Relaxed structures from a DFT study of POF3 adsorbed on Co(0001)

They can include metastable forms and reference structures, such as a clean host or a free molecule. Learned potentials proposed many of the starting structures, and made any amorphous part.

A slab (Co64F3OP, net moment 104 μB), relaxed in rev-vdW-DF2 with the first 32 atoms held:
69
Lattice="9.913 0 0 -4.9565 8.5849 0 0 0 25" pbc="T T F"
Co 0 1.431 6
Co 2.478 1.431 6
Co 4.957 1.431 6
Co 7.435 1.431 6
Co -1.239 3.577 6
Co 1.239 3.577 6
Co 3.717 3.577 6
Co 6.196 3.577 6
Co -2.478 5.723 6
Co 0 5.723 6
Co 2.478 5.723 6
Co 4.957 5.723 6
Co -3.717 7.87 6
Co -1.239 7.87 6
Co 1.239 7.87 6
Co 3.717 7.87 6
Co 1.239 0.715 8.001
Co 3.717 0.715 8.001
Co 6.196 0.715 8.001
Co 8.674 0.715 8.001
Co 0 2.862 8.001
Co 2.478 2.862 8.001
Co 4.957 2.862 8.001
Co 7.435 2.862 8.001
Co -1.239 5.008 8.001
Co 1.239 5.008 8.001
Co 3.717 5.008 8.001
Co 6.196 5.008 8.001
Co -2.478 7.154 8.001
Co 0 7.154 8.001
Co 2.478 7.154 8.001
Co 4.957 7.154 8.001
Co 0.01 1.433 10.039
Co 4.963 1.432 10.037
Co 7.443 1.431 10.035
Co -1.233 3.577 10.032
Co 6.203 3.578 10.031
Co -2.471 5.723 10.036
Co 0.008 5.72 10.037
Co 2.486 5.725 10.024
Co 4.962 5.72 10.035
Co -3.706 7.878 10.046
Co -1.234 7.875 10.046
Co 1.246 7.87 10.026
Co 3.727 7.871 10.027
Co 2.486 1.447 10.052
Co 1.263 3.563 10.068
Co 3.705 3.56 10.068
Co 1.184 0.687 12.034
Co 3.79 0.687 12.033
Co 6.211 0.711 11.967
Co 8.674 0.712 11.967
Co -0.037 2.88 11.972
Co 5.001 2.878 11.969
Co 7.439 2.857 11.972
Co -1.233 5.009 11.976
Co 1.234 5.025 11.966
Co 3.734 5.019 11.966
Co 6.198 5.009 11.974
Co -2.47 7.112 11.973
Co 4.955 7.149 11.964
Co 0.013 7.15 11.965
Co 2.485 7.159 11.961
Co 2.475 2.923 12.282
O 2.489 1.216 13.192
P 2.416 3.687 14.233
F 2.359 5.178 14.772
F 1.237 3.117 15.114
F 3.616 3.203 15.137

A slab (Co64F3OP, net moment 103.9 μB), relaxed in rev-vdW-DF2 with the first 32 atoms held:
69
Lattice="9.913 0 0 -4.9565 8.5849 0 0 0 25" pbc="T T F"
Co 0 1.431 6
Co 2.478 1.431 6
Co 4.957 1.431 6
Co 7.435 1.431 6
Co -1.239 3.577 6
Co 1.239 3.577 6
Co 3.717 3.577 6
Co 6.196 3.577 6
Co -2.478 5.723 6
Co 0 5.723 6
Co 2.478 5.723 6
Co 4.957 5.723 6
Co -3.717 7.87 6
Co -1.239 7.87 6
Co 1.239 7.87 6
Co 3.717 7.87 6
Co 1.239 0.715 8.001
Co 3.717 0.715 8.001
Co 6.196 0.715 8.001
Co 8.674 0.715 8.001
Co 0 2.862 8.001
Co 2.478 2.862 8.001
Co 4.957 2.862 8.001
Co 7.435 2.862 8.001
Co -1.239 5.008 8.001
Co 1.239 5.008 8.001
Co 3.717 5.008 8.001
Co 6.196 5.008 8.001
Co -2.478 7.154 8.001
Co 0 7.154 8.001
Co 2.478 7.154 8.001
Co 4.957 7.154 8.001
Co 2.49 1.423 10.034
Co 4.967 1.425 10.04
Co 7.444 1.425 10.037
Co 3.729 3.574 10.035
Co 6.207 3.573 10.039
Co -2.47 5.716 10.038
Co 0.009 5.719 10.034
Co 2.491 5.717 10.035
Co 4.967 5.717 10.042
Co -3.709 7.862 10.037
Co -1.229 7.864 10.04
Co 1.249 7.864 10.04
Co 3.729 7.863 10.038
Co 0.011 1.437 10.056
Co -1.218 3.565 10.057
Co 1.238 3.564 10.053
Co 1.257 0.698 11.97
Co 3.726 0.711 11.984
Co 6.2 0.709 11.983
Co 8.673 0.696 11.97
Co 2.503 2.858 11.965
Co 4.962 2.858 11.983
Co 7.424 2.858 11.972
Co -1.238 5.019 11.971
Co 1.255 5.018 11.965
Co 3.724 5.003 11.984
Co 6.201 5.005 11.985
Co -2.471 7.15 11.983
Co 2.485 7.147 11.982
Co 4.964 7.147 11.983
Co 0.008 7.151 11.983
Co 0.008 2.858 12.067
O -0.105 2.784 14.338
F 2.228 2.777 15.402
P 0.782 3.308 15.374
F 0.992 4.833 15.418
F 0.318 3.017 16.818

A slab (Co64F3OP, net moment 103.9 μB), relaxed in rev-vdW-DF2 with the first 32 atoms held:
69
Lattice="9.913 0 0 -4.9565 8.5849 0 0 0 25" pbc="T T F"
Co 0 1.431 6
Co 2.478 1.431 6
Co 4.957 1.431 6
Co 7.435 1.431 6
Co -1.239 3.577 6
Co 1.239 3.577 6
Co 3.717 3.577 6
Co 6.196 3.577 6
Co -2.478 5.723 6
Co 0 5.723 6
Co 2.478 5.723 6
Co 4.957 5.723 6
Co -3.717 7.87 6
Co -1.239 7.87 6
Co 1.239 7.87 6
Co 3.717 7.87 6
Co 1.239 0.715 8.001
Co 3.717 0.715 8.001
Co 6.196 0.715 8.001
Co 8.674 0.715 8.001
Co 0 2.862 8.001
Co 2.478 2.862 8.001
Co 4.957 2.862 8.001
Co 7.435 2.862 8.001
Co -1.239 5.008 8.001
Co 1.239 5.008 8.001
Co 3.717 5.008 8.001
Co 6.196 5.008 8.001
Co -2.478 7.154 8.001
Co 0 7.154 8.001
Co 2.478 7.154 8.001
Co 4.957 7.154 8.001
Co 0.01 1.425 10.04
Co 2.488 1.425 10.04
Co 4.968 1.423 10.035
Co 7.444 1.424 10.037
Co -1.227 3.571 10.036
Co 1.249 3.571 10.04
Co 3.726 3.57 10.033
Co 0.01 5.719 10.038
Co 2.488 5.72 10.036
Co -3.707 7.865 10.037
Co -1.228 7.863 10.038
Co 1.25 7.864 10.042
Co 3.726 7.862 10.038
Co 6.207 3.584 10.054
Co -2.478 5.711 10.056
Co 4.978 5.711 10.056
Co 1.247 0.715 11.983
Co 3.726 0.713 11.982
Co 6.202 0.711 11.982
Co 8.681 0.711 11.983
Co 4.953 2.844 11.964
Co 7.45 2.843 11.97
Co 0.011 2.856 11.984
Co 2.485 2.857 11.985
Co -1.214 5.002 11.971
Co 1.249 5.004 11.983
Co 3.707 5.001 11.966
Co 2.486 7.149 11.984
Co -2.463 7.165 11.971
Co 0.01 7.152 11.982
Co 4.955 7.164 11.971
Co 6.201 5.003 12.068
O 6.317 5.073 14.332
F 5.206 3.017 15.388
P 5.425 4.542 15.36
F 3.982 5.081 15.39
F 5.888 4.815 16.808
